Relaxed structures from a DFT study of In on Cu's site at the extrinsic stacking fault on (111) in Cu (Fm-3m)

They can include metastable forms and reference structures, such as a clean host or a free molecule. Learned potentials proposed many of the starting structures, and made any amorphous part.

A guest at one site (Cu155In), relaxed in r2SCAN:
156
Lattice="7.5852 -4.3793 0 0 8.7586 0 0 0 26.8477" pbc="T T T"
Cu 1.264 -0.73 2.05
Cu 3.793 -0.73 2.05
Cu 0 1.46 2.05
Cu 2.528 1.46 2.049
Cu 5.057 1.46 2.05
Cu 1.264 3.649 2.05
Cu 3.792 3.649 2.05
Cu 5.057 -2.92 2.051
Cu 6.321 -0.73 2.05
Cu 6.321 3.649 2.05
Cu 0 5.839 2.051
Cu 2.528 5.839 2.05
Cu 6.322 -3.649 4.108
Cu 2.528 -1.46 4.107
Cu 5.056 -1.459 4.108
Cu 1.265 0.73 4.107
Cu 3.792 0.73 4.107
Cu 6.32 0.73 4.108
Cu -0.001 2.92 4.107
Cu 2.528 2.919 4.107
Cu 5.057 2.92 4.107
Cu 1.264 5.108 4.108
Cu 3.793 5.108 4.108
Cu 0.001 7.299 4.108
Cu 6.319 -2.187 6.166
Cu 0.002 0.001 6.166
Cu 2.528 -0.001 6.165
Cu 5.055 0.001 6.166
Cu 7.582 0.001 6.166
Cu 1.263 2.19 6.165
Cu 3.794 2.19 6.165
Cu 6.323 2.192 6.166
Cu 2.528 4.377 6.166
Cu 5.06 4.38 6.166
Cu 1.265 6.566 6.166
Cu 3.791 6.566 6.166
Cu 5.057 -2.92 8.226
Cu 7.576 -2.914 8.219
Cu 3.792 -0.741 8.219
Cu 6.317 -0.727 8.229
Cu 2.528 1.46 8.216
Cu 5.066 1.465 8.219
Cu 1.255 3.654 8.219
Cu 3.802 3.654 8.219
Cu 6.325 3.652 8.229
Cu 0 5.839 8.226
Cu 2.528 5.834 8.229
Cu 1.265 8.018 8.219
Cu 1.223 0.706 10.241
Cu 3.834 0.706 10.241
Cu 2.528 2.968 10.241
Cu 2.528 -1.453 10.304
Cu 5.072 -1.469 10.301
Cu 6.336 0.721 10.301
Cu 0.006 2.916 10.304
Cu 5.051 2.916 10.304
Cu 7.57 2.911 10.301
Cu 1.264 5.127 10.301
Cu 3.793 5.127 10.301
Cu 6.306 5.1 10.301
Cu 5.057 -2.92 12.387
Cu 7.51 -2.92 12.387
Cu 3.83 -0.795 12.387
Cu 6.321 -0.73 12.387
In 2.528 1.46 12.387
Cu 5.132 1.46 12.387
Cu 6.321 3.649 12.387
Cu 1.227 3.714 12.387
Cu 3.83 3.714 12.387
Cu 0 5.839 12.387
Cu 2.528 5.839 12.387
Cu 1.227 7.964 12.387
Cu 6.306 -2.181 14.472
Cu 0.006 0.003 14.469
Cu 2.528 -0.048 14.532
Cu 5.051 0.003 14.469
Cu 7.57 0.009 14.472
Cu 1.223 2.214 14.532
Cu 3.834 2.214 14.532
Cu 6.336 2.198 14.472
Cu 2.528 4.372 14.469
Cu 5.072 4.388 14.472
Cu 1.264 6.551 14.472
Cu 3.793 6.551 14.472
Cu 5.057 -2.92 16.547
Cu 6.325 -0.732 16.544
Cu 6.317 3.647 16.544
Cu 0 5.839 16.547
Cu 2.528 5.844 16.544
Cu 7.576 -2.925 16.554
Cu 3.802 -0.735 16.554
Cu 2.528 1.46 16.557
Cu 5.066 1.454 16.554
Cu 1.265 3.66 16.554
Cu 3.792 3.66 16.554
Cu 1.255 8.024 16.554
Cu 2.528 -1.458 18.607
Cu 5.06 -1.46 18.607
Cu 1.263 0.729 18.608
Cu 3.794 0.729 18.608
Cu 6.323 0.727 18.607
Cu 0.002 2.918 18.607
Cu 2.528 2.921 18.608
Cu 5.055 2.918 18.607
Cu 7.582 2.919 18.607
Cu 1.265 5.113 18.607
Cu 3.791 5.113 18.607
Cu 6.319 5.107 18.607
Cu 3.793 -2.189 20.665
Cu 6.322 -2.19 20.665
Cu -0.001 0 20.666
Cu 2.528 0.001 20.666
Cu 5.057 0 20.666
Cu 1.265 2.189 20.666
Cu 3.792 2.189 20.666
Cu 6.32 2.189 20.665
Cu 0.001 4.379 20.665
Cu 2.528 4.38 20.666
Cu 5.056 4.379 20.665
Cu 1.264 6.57 20.665
Cu 5.057 -2.92 22.722
Cu 1.264 -0.73 22.723
Cu 3.792 -0.73 22.723
Cu 6.321 -0.73 22.723
Cu 0 1.46 22.723
Cu 2.528 1.46 22.724
Cu 5.057 1.46 22.723
Cu 1.264 3.649 22.723
Cu 3.793 3.649 22.723
Cu 6.321 3.649 22.723
Cu 0 5.839 22.722
Cu 2.528 5.839 22.723
Cu 6.321 -3.649 24.781
Cu 2.528 -1.46 24.782
Cu 5.057 -1.46 24.781
Cu 1.264 0.73 24.782
Cu 3.793 0.73 24.782
Cu 6.321 0.73 24.781
Cu 0 2.92 24.782
Cu 2.528 2.92 24.782
Cu 5.057 2.92 24.782
Cu 1.264 5.109 24.781
Cu 3.793 5.109 24.781
Cu 0 7.299 24.781
Cu 3.793 -2.19 26.839
Cu 6.321 -2.19 26.839
Cu 0 0 26.839
Cu 2.528 0 26.839
Cu 5.057 0 26.839
Cu 1.264 2.19 26.839
Cu 3.793 2.19 26.839
Cu 6.321 2.19 26.839
Cu 0 4.379 26.839
Cu 2.528 4.379 26.839
Cu 5.057 4.379 26.839
Cu 1.264 6.569 26.839

A guest at one site (Cu155In), relaxed in r2SCAN:
156
Lattice="7.5852 -4.3793 0 0 8.7586 0 0 0 26.8477" pbc="T T T"
Cu 5.055 -2.918 2.045
Cu 7.584 -2.919 2.039
Cu 3.791 -0.729 2.042
Cu 6.319 -0.729 2.045
Cu 2.529 1.46 2.039
Cu 5.058 1.461 2.045
Cu 1.264 3.648 2.042
Cu 3.794 3.65 2.045
Cu 6.322 3.65 2.042
Cu 0 5.837 2.045
Cu 2.528 5.837 2.045
Cu 1.264 8.028 2.039
Cu 6.32 -3.647 4.098
Cu 5.05 -1.456 4.103
Cu 7.583 -1.46 4.098
Cu 1.264 0.73 4.09
Cu 3.793 0.732 4.098
Cu 6.321 0.73 4.11
Cu 2.531 2.919 4.098
Cu 5.064 2.923 4.103
Cu 1.264 5.101 4.103
Cu 3.793 5.109 4.11
Cu 0.002 7.297 4.098
Cu 2.527 7.297 4.098
Cu 6.304 -2.18 6.149
Cu -0.001 0 6.145
Cu 2.529 0 6.145
Cu 1.264 2.19 6.145
Cu 3.809 2.199 6.149
Cu 1.264 6.549 6.149
Cu 5.05 0.007 6.17
Cu 7.582 -0.01 6.17
Cu 6.331 2.192 6.17
Cu 2.531 4.369 6.17
Cu 5.064 4.387 6.17
Cu 3.783 6.572 6.17
Cu 5.04 -2.907 8.232
Cu 7.544 -2.896 8.167
Cu 3.784 -0.725 8.238
Cu 6.302 -0.722 8.232
Cu 2.569 1.483 8.167
Cu 5.073 1.472 8.232
Cu 1.264 3.639 8.238
Cu 3.811 3.658 8.232
Cu 6.33 3.655 8.238
Cu 0.002 5.819 8.232
Cu 2.526 5.819 8.232
Cu 1.264 7.981 8.167
Cu 5.051 -1.456 10.32
Cu 7.54 -1.4 10.32
In 1.264 0.73 10.318
Cu 3.867 0.739 10.32
Cu 6.321 0.73 10.32
Cu 5.063 2.923 10.32
Cu 7.556 2.85 10.32
Cu 2.574 2.98 10.32
Cu 1.264 5.102 10.32
Cu 3.793 5.109 10.32
Cu 6.246 5.118 10.32
Cu 2.558 7.23 10.32
Cu 5.041 -2.908 12.406
Cu 3.784 -0.725 12.399
Cu 6.303 -0.722 12.406
Cu 5.073 1.471 12.406
Cu 1.264 3.64 12.399
Cu 3.811 3.658 12.406
Cu 6.329 3.654 12.399
Cu 0.002 5.819 12.406
Cu 2.526 5.819 12.406
Cu 7.545 -2.896 12.467
Cu 2.569 1.483 12.467
Cu 1.264 7.982 12.467
Cu 6.305 -2.181 14.491
Cu 0 0 14.493
Cu 2.529 0 14.493
Cu 5.051 0.007 14.472
Cu 7.582 -0.008 14.472
Cu 1.264 2.19 14.493
Cu 3.808 2.199 14.491
Cu 6.33 2.191 14.472
Cu 2.531 4.371 14.472
Cu 5.063 4.386 14.472
Cu 1.264 6.551 14.491
Cu 3.784 6.571 14.472
Cu 7.583 -2.918 16.548
Cu 3.795 -0.731 16.544
Cu 6.32 -0.727 16.545
Cu 2.531 1.461 16.548
Cu 5.06 1.46 16.545
Cu 7.584 1.457 16.545
Cu 6.319 3.648 16.544
Cu 1.264 3.652 16.544
Cu 3.794 3.652 16.545
Cu 2.53 5.837 16.545
Cu 5.054 5.839 16.545
Cu 1.264 8.026 16.548
Cu 2.529 -1.46 18.602
Cu 5.057 -1.46 18.602
Cu 1.264 0.73 18.601
Cu 3.793 0.729 18.602
Cu 6.321 0.73 18.603
Cu 0 2.921 18.602
Cu 2.528 2.921 18.602
Cu 5.056 2.919 18.602
Cu 7.584 2.919 18.602
Cu 1.264 5.11 18.602
Cu 3.793 5.109 18.603
Cu 6.32 5.109 18.602
Cu 3.793 -2.19 20.66
Cu 6.321 -2.19 20.66
Cu 0 0 20.659
Cu 2.528 0 20.659
Cu 5.057 0 20.66
Cu 1.264 2.19 20.659
Cu 3.792 2.189 20.66
Cu 6.321 2.19 20.66
Cu 0 4.38 20.66
Cu 2.528 4.38 20.66
Cu 5.057 4.379 20.66
Cu 1.264 6.569 20.66
Cu 5.057 -2.919 22.717
Cu 1.264 -0.73 22.717
Cu 3.792 -0.73 22.717
Cu 6.321 -0.73 22.717
Cu 0 1.46 22.717
Cu 2.528 1.46 22.717
Cu 5.057 1.46 22.717
Cu 1.264 3.649 22.717
Cu 3.793 3.649 22.717
Cu 6.321 3.65 22.717
Cu 0 5.839 22.717
Cu 2.528 5.839 22.717
Cu 6.321 -3.649 24.775
Cu 2.528 -1.46 24.775
Cu 5.056 -1.459 24.775
Cu 1.264 0.73 24.774
Cu 3.793 0.73 24.775
Cu 6.321 0.73 24.775
Cu 0 2.919 24.775
Cu 2.529 2.919 24.775
Cu 5.057 2.92 24.775
Cu 1.264 5.109 24.775
Cu 3.793 5.109 24.775
Cu 0 7.299 24.775
Cu 3.792 -2.19 26.833
Cu 6.32 -2.189 26.833
Cu 0 0 26.831
Cu 2.528 0 26.831
Cu 5.057 0.001 26.833
Cu 1.264 2.19 26.831
Cu 3.794 2.19 26.833
Cu 6.322 2.189 26.833
Cu -0.001 4.379 26.833
Cu 2.529 4.379 26.833
Cu 5.057 4.38 26.833
Cu 1.264 6.567 26.833

A guest at one site (Cu155In), relaxed in r2SCAN:
156
Lattice="7.5852 -4.3793 0 0 8.7586 0 0 0 26.8477" pbc="T T T"
Cu 5.057 -2.92 2.046
Cu 7.584 -2.917 2.034
Cu 3.791 -0.732 2.034
Cu 6.314 -0.726 2.04
Cu 2.528 1.46 2.026
Cu 5.058 1.462 2.034
Cu 1.262 3.649 2.034
Cu 3.795 3.649 2.034
Cu 6.328 3.654 2.04
Cu 0 5.839 2.046
Cu 2.528 5.831 2.04
Cu 1.266 8.027 2.034
Cu 6.328 -3.642 4.106
Cu 5.047 -1.458 4.106
Cu 7.568 -1.45 4.085
Cu 1.264 0.73 4.081
Cu 3.793 0.73 4.081
Cu 6.314 0.737 4.106
Cu 2.528 2.92 4.081
Cu 5.073 2.929 4.085
Cu 1.261 5.1 4.106
Cu 3.796 5.1 4.106
Cu 0.01 7.301 4.106
Cu 2.528 7.28 4.085
Cu 2.528 -0.048 6.104
Cu 1.223 2.214 6.104
Cu 3.834 2.214 6.104
Cu 6.305 -2.178 6.17
Cu 0.008 0.005 6.173
Cu 5.049 0.005 6.173
Cu 7.567 0.008 6.17
Cu 6.337 2.201 6.17
Cu 2.528 4.37 6.173
Cu 5.075 4.387 6.17
Cu 1.266 6.55 6.17
Cu 3.791 6.55 6.17
Cu 5.057 -2.92 8.251
Cu 7.51 -2.918 8.25
Cu 3.829 -0.795 8.25
Cu 6.32 -0.729 8.252
In 2.528 1.46 8.251
Cu 5.131 1.461 8.25
Cu 1.226 3.713 8.25
Cu 3.831 3.713 8.25
Cu 6.322 3.65 8.252
Cu 0 5.839 8.251
Cu 2.528 5.838 8.252
Cu 1.228 7.963 8.25
Cu 2.528 -1.454 10.337
Cu 5.071 -1.468 10.339
Cu 6.336 0.722 10.339
Cu 0.005 2.916 10.337
Cu 5.051 2.916 10.337
Cu 7.571 2.911 10.339
Cu 1.264 5.126 10.339
Cu 3.793 5.126 10.339
Cu 6.306 5.101 10.339
Cu 1.223 0.706 10.399
Cu 3.834 0.706 10.399
Cu 2.528 2.967 10.399
Cu 5.057 -2.92 12.411
Cu 7.576 -2.914 12.419
Cu 3.792 -0.741 12.419
Cu 6.317 -0.727 12.408
Cu 2.528 1.46 12.421
Cu 5.066 1.465 12.419
Cu 1.255 3.654 12.419
Cu 3.802 3.654 12.419
Cu 6.325 3.652 12.408
Cu 0 5.839 12.411
Cu 2.528 5.834 12.408
Cu 1.265 8.018 12.419
Cu 6.318 -2.187 14.476
Cu 0.002 0.001 14.475
Cu 2.528 -0.001 14.477
Cu 5.055 0.001 14.475
Cu 7.581 0.001 14.476
Cu 1.263 2.19 14.477
Cu 3.794 2.19 14.477
Cu 6.324 2.193 14.476
Cu 2.528 4.377 14.475
Cu 5.061 4.38 14.476
Cu 1.265 6.565 14.476
Cu 3.791 6.565 14.476
Cu 5.057 -2.92 16.54
Cu 7.584 -2.919 16.538
Cu 3.793 -0.731 16.538
Cu 6.32 -0.729 16.539
Cu 2.528 1.46 16.537
Cu 5.058 1.46 16.538
Cu 1.263 3.65 16.538
Cu 3.793 3.65 16.538
Cu 6.322 3.65 16.539
Cu 0 5.839 16.54
Cu 2.528 5.837 16.539
Cu 1.264 8.028 16.538
Cu 6.321 -3.649 18.596
Cu 2.528 -1.46 18.595
Cu 5.057 -1.46 18.596
Cu 1.264 0.73 18.594
Cu 3.793 0.73 18.594
Cu 6.321 0.73 18.596
Cu 0 2.92 18.595
Cu 2.528 2.92 18.594
Cu 5.057 2.92 18.595
Cu 1.264 5.109 18.596
Cu 3.793 5.109 18.596
Cu 0 7.299 18.596
Cu 3.792 -2.19 20.654
Cu 6.321 -2.189 20.654
Cu 0 0 20.653
Cu 2.528 0 20.652
Cu 5.057 0 20.653
Cu 1.264 2.19 20.652
Cu 3.793 2.19 20.652
Cu 6.321 2.19 20.654
Cu 0 4.379 20.654
Cu 2.528 4.379 20.653
Cu 5.057 4.379 20.654
Cu 1.264 6.569 20.654
Cu 5.057 -2.92 22.711
Cu 1.264 -0.73 22.71
Cu 3.792 -0.73 22.71
Cu 6.321 -0.73 22.711
Cu 0 1.46 22.71
Cu 2.528 1.46 22.709
Cu 5.057 1.46 22.71
Cu 1.264 3.649 22.71
Cu 3.793 3.649 22.71
Cu 6.321 3.65 22.711
Cu 0 5.839 22.711
Cu 2.528 5.839 22.711
Cu 6.321 -3.649 24.769
Cu 5.056 -1.46 24.769
Cu 7.584 -1.459 24.769
Cu 1.265 0.73 24.767
Cu 3.792 0.73 24.767
Cu 6.321 0.731 24.769
Cu 2.528 2.919 24.767
Cu 5.058 2.92 24.769
Cu 1.264 5.109 24.769
Cu 3.793 5.109 24.769
Cu 0.001 7.299 24.769
Cu 2.528 7.298 24.769
Cu 6.319 -2.188 26.829
Cu 0.001 0.001 26.825
Cu 2.528 -0.001 26.823
Cu 5.055 0.001 26.825
Cu 7.583 0.001 26.829
Cu 1.263 2.19 26.823
Cu 3.794 2.19 26.823
Cu 6.323 2.191 26.829
Cu 2.528 4.378 26.825
Cu 5.059 4.38 26.829
Cu 1.264 6.567 26.829
Cu 3.792 6.567 26.829

A guest at one site (Cu155In), relaxed in r2SCAN:
156
Lattice="7.5852 -4.3793 0 0 8.7586 0 0 0 26.8477" pbc="T T T"
Cu 5.057 -2.92 2.059
Cu 7.511 -2.919 2.059
Cu 3.83 -0.794 2.059
Cu 6.321 -0.73 2.059
In 2.528 1.46 2.059
Cu 5.131 1.46 2.059
Cu 6.321 3.649 2.059
Cu 1.227 3.714 2.059
Cu 3.83 3.714 2.059
Cu 0 5.839 2.059
Cu 2.528 5.839 2.059
Cu 1.227 7.964 2.059
Cu 2.528 -1.451 4.138
Cu 5.074 -1.468 4.141
Cu 6.336 0.719 4.141
Cu 0.008 2.915 4.138
Cu 5.049 2.915 4.138
Cu 7.568 2.912 4.141
Cu 1.266 5.128 4.141
Cu 3.791 5.128 4.141
Cu 6.306 5.098 4.141
Cu 1.223 0.706 4.207
Cu 3.834 0.706 4.207
Cu 2.528 2.967 4.207
Cu 3.796 -2.18 6.205
Cu 6.328 -2.197 6.205
Cu 2.528 -0.001 6.23
Cu 5.073 -0.01 6.226
Cu 1.264 2.19 6.23
Cu 3.793 2.19 6.23
Cu 6.314 2.182 6.205
Cu 0.01 4.377 6.205
Cu 2.528 4.399 6.226
Cu 5.047 4.377 6.205
Cu 7.568 4.37 6.226
Cu 1.261 6.578 6.205
Cu 5.057 -2.92 8.264
Cu 7.584 -2.922 8.276
Cu 3.795 -0.729 8.276
Cu 6.328 -0.734 8.27
Cu 2.528 1.46 8.283
Cu 5.058 1.457 8.276
Cu 6.314 3.645 8.27
Cu 1.266 3.651 8.276
Cu 3.791 3.651 8.276
Cu 0 5.839 8.264
Cu 2.528 5.847 8.27
Cu 1.262 8.029 8.276
Cu 2.528 -1.458 10.337
Cu 5.059 -1.461 10.333
Cu 1.263 0.729 10.339
Cu 3.793 0.729 10.339
Cu 6.323 0.729 10.333
Cu 0.001 2.919 10.337
Cu 2.528 2.92 10.339
Cu 5.056 2.919 10.337
Cu 7.583 2.919 10.333
Cu 1.264 5.111 10.333
Cu 3.792 5.111 10.333
Cu 6.319 5.108 10.333
Cu 5.057 -2.92 12.395
Cu 7.584 -2.92 12.397
Cu 3.793 -0.73 12.397
Cu 6.321 -0.73 12.396
Cu 2.528 1.46 12.398
Cu 5.058 1.46 12.397
Cu 6.321 3.649 12.396
Cu 1.264 3.65 12.397
Cu 3.793 3.65 12.397
Cu 0 5.839 12.395
Cu 2.528 5.839 12.396
Cu 1.264 8.028 12.397
Cu 3.792 -2.19 14.457
Cu 6.321 -2.189 14.457
Cu 0 0 14.457
Cu 2.528 -0.001 14.457
Cu 5.057 0 14.457
Cu 1.264 2.19 14.457
Cu 3.793 2.19 14.457
Cu 6.321 2.19 14.457
Cu 0 4.379 14.457
Cu 2.528 4.379 14.457
Cu 5.057 4.379 14.457
Cu 1.264 6.569 14.457
Cu 5.057 -2.92 16.52
Cu 1.264 -0.73 16.52
Cu 3.792 -0.73 16.52
Cu 6.321 -0.73 16.52
Cu 0 1.46 16.52
Cu 2.528 1.46 16.518
Cu 5.057 1.46 16.52
Cu 1.264 3.649 16.52
Cu 3.793 3.649 16.52
Cu 6.321 3.65 16.52
Cu 0 5.839 16.52
Cu 2.528 5.839 16.52
Cu 6.321 -3.649 18.577
Cu 5.056 -1.46 18.577
Cu 7.584 -1.459 18.576
Cu 1.264 0.73 18.574
Cu 3.792 0.73 18.574
Cu 6.321 0.73 18.577
Cu 2.528 2.919 18.574
Cu 5.058 2.92 18.576
Cu 1.264 5.109 18.577
Cu 3.793 5.109 18.577
Cu 0.001 7.299 18.577
Cu 2.528 7.298 18.576
Cu 6.319 -2.188 20.636
Cu 0.001 0.001 20.632
Cu 2.528 -0.001 20.63
Cu 5.055 0.001 20.632
Cu 7.583 0.001 20.636
Cu 1.263 2.19 20.63
Cu 3.793 2.19 20.63
Cu 6.323 2.191 20.636
Cu 2.528 4.378 20.632
Cu 5.059 4.38 20.636
Cu 1.264 6.567 20.636
Cu 3.792 6.567 20.636
Cu 5.057 -2.92 22.7
Cu 7.584 -2.917 22.688
Cu 3.791 -0.732 22.688
Cu 6.314 -0.726 22.694
Cu 2.528 1.46 22.681
Cu 5.058 1.462 22.688
Cu 1.262 3.649 22.688
Cu 3.795 3.649 22.688
Cu 6.328 3.654 22.694
Cu 0 5.839 22.7
Cu 2.528 5.831 22.694
Cu 1.266 8.027 22.688
Cu 7.568 -1.45 24.74
Cu 1.264 0.73 24.736
Cu 3.793 0.73 24.736
Cu 2.528 2.92 24.736
Cu 5.074 2.929 24.74
Cu 2.528 7.28 24.74
Cu 6.328 -3.642 24.761
Cu 5.047 -1.458 24.761
Cu 6.314 0.737 24.761
Cu 1.261 5.1 24.761
Cu 3.796 5.1 24.761
Cu 0.01 7.301 24.761
Cu 6.306 -2.179 26.824
Cu 0.008 0.004 26.827
Cu 2.528 -0.047 26.758
Cu 5.049 0.004 26.827
Cu 7.568 0.008 26.824
Cu 1.223 2.213 26.758
Cu 3.834 2.213 26.758
Cu 6.336 2.201 26.824
Cu 2.528 4.371 26.827
Cu 5.074 4.387 26.824
Cu 1.266 6.55 26.824
Cu 3.791 6.55 26.824

A guest at one site (Cu155In), relaxed in r2SCAN:
156
Lattice="7.5852 -4.3793 0 0 8.7586 0 0 0 26.8477" pbc="T T T"
Cu 5.064 -2.924 2.074
Cu 1.305 -0.754 2.143
Cu 3.808 -0.741 2.078
Cu 6.323 -0.711 2.078
Cu 0 1.507 2.143
Cu 2.521 1.455 2.074
Cu 5.04 1.452 2.078
Cu 3.777 3.638 2.078
Cu 6.28 3.626 2.143
Cu 1.262 3.668 2.078
Cu 0 5.848 2.074
Cu 2.546 5.831 2.078
Cu 5.066 -1.462 4.14
Cu 3.786 0.723 4.14
Cu 6.318 0.739 4.14
Cu 2.519 2.917 4.14
Cu 1.267 5.119 4.14
Cu 3.799 5.102 4.14
Cu 6.32 -3.649 4.166
Cu 2.545 -1.469 4.162
Cu 1.265 0.73 4.166
Cu 0 2.939 4.162
Cu 5.04 2.91 4.162
Cu 0 7.298 4.166
Cu 3.8 -2.194 6.207
Cu 6.323 -2.188 6.213
Cu 0 0 6.22
Cu 2.529 -0.003 6.213
Cu 5.057 0 6.201
Cu 1.263 2.192 6.213
Cu 3.785 2.185 6.207
Cu 6.318 2.19 6.213
Cu 0 4.388 6.207
Cu 2.528 4.379 6.201
Cu 5.056 4.377 6.213
Cu 1.267 6.569 6.213
Cu 5.058 -2.92 8.268
Cu 1.265 -0.73 8.27
Cu 3.794 -0.731 8.264
Cu 6.321 -0.728 8.264
Cu 0 1.461 8.27
Cu 2.527 1.459 8.268
Cu 5.055 1.459 8.264
Cu 3.791 3.648 8.264
Cu 6.32 3.649 8.27
Cu 1.264 3.652 8.264
Cu 0 5.841 8.268
Cu 2.53 5.838 8.264
Cu 6.321 -3.65 10.331
Cu 2.529 -1.46 10.329
Cu 5.057 -1.46 10.328
Cu 1.264 0.73 10.331
Cu 3.792 0.729 10.328
Cu 6.32 0.73 10.328
Cu 0 2.921 10.329
Cu 2.528 2.92 10.328
Cu 5.056 2.919 10.329
Cu 1.265 5.11 10.328
Cu 3.793 5.109 10.328
Cu 0 7.299 10.331
Cu 5.057 -2.919 12.39
Cu 1.265 -0.73 12.39
Cu 3.793 -0.73 12.39
Cu 6.321 -0.73 12.39
Cu 0 1.46 12.39
Cu 2.529 1.46 12.39
Cu 5.057 1.46 12.39
Cu 1.264 3.65 12.39
Cu 3.792 3.649 12.39
Cu 6.321 3.649 12.39
Cu 0 5.839 12.39
Cu 2.529 5.839 12.39
Cu 0 0 14.449
Cu 3.792 -2.189 14.451
Cu 6.321 -2.19 14.45
Cu 2.529 0 14.45
Cu 5.057 0 14.45
Cu 1.265 2.19 14.45
Cu 3.793 2.19 14.451
Cu 6.321 2.189 14.45
Cu 0 4.379 14.451
Cu 2.528 4.379 14.45
Cu 5.056 4.38 14.45
Cu 1.264 6.569 14.45
Cu 5.056 -2.919 16.513
Cu 1.264 -0.73 16.511
Cu 3.792 -0.729 16.514
Cu 6.32 -0.73 16.514
Cu 0 1.459 16.511
Cu 2.529 1.46 16.513
Cu 5.057 1.46 16.514
Cu 1.265 3.649 16.514
Cu 6.321 3.65 16.511
Cu 3.793 3.65 16.514
Cu 0 5.838 16.513
Cu 2.528 5.839 16.514
Cu 6.32 -3.649 18.566
Cu 2.527 -1.459 18.568
Cu 5.055 -1.459 18.572
Cu 1.265 0.73 18.566
Cu 3.794 0.731 18.572
Cu 6.321 0.728 18.572
Cu 0 2.918 18.568
Cu 2.53 2.92 18.572
Cu 5.058 2.92 18.568
Cu 1.264 5.107 18.572
Cu 3.791 5.11 18.572
Cu 0 7.298 18.566
Cu 3.785 -2.185 20.63
Cu 6.318 -2.19 20.624
Cu 0 0 20.617
Cu 2.529 0.003 20.624
Cu 5.057 0 20.636
Cu 1.267 2.189 20.624
Cu 3.8 2.194 20.63
Cu 6.323 2.188 20.624
Cu 0 4.371 20.63
Cu 2.528 4.379 20.636
Cu 5.056 4.382 20.624
Cu 1.263 6.567 20.624
Cu 5.04 -2.91 22.675
Cu 1.265 -0.73 22.671
Cu 3.786 -0.723 22.696
Cu 6.318 -0.739 22.696
Cu 0 1.46 22.671
Cu 2.545 1.469 22.675
Cu 5.066 1.462 22.696
Cu 1.267 3.64 22.696
Cu 6.32 3.649 22.671
Cu 3.799 3.657 22.696
Cu 0 5.82 22.675
Cu 2.519 5.841 22.696
Cu 6.28 -3.626 24.694
Cu 1.305 0.754 24.694
Cu 0 7.251 24.694
Cu 2.521 -1.455 24.763
Cu 5.04 -1.452 24.76
Cu 3.808 0.741 24.76
Cu 6.323 0.711 24.76
Cu 0 2.911 24.763
Cu 2.546 2.927 24.76
Cu 5.064 2.924 24.763
Cu 1.262 5.09 24.76
Cu 3.777 5.12 24.76
Cu 3.793 -2.19 26.842
Cu 6.284 -2.125 26.842
In 0 0 26.842
Cu 2.603 0 26.842
Cu 5.057 0 26.842
Cu 6.284 2.125 26.842
Cu 3.793 2.19 26.842
Cu 1.301 2.254 26.842
Cu 0 4.379 26.842
Cu 2.528 4.379 26.842
Cu 4.982 4.379 26.842
Cu 1.301 6.504 26.842
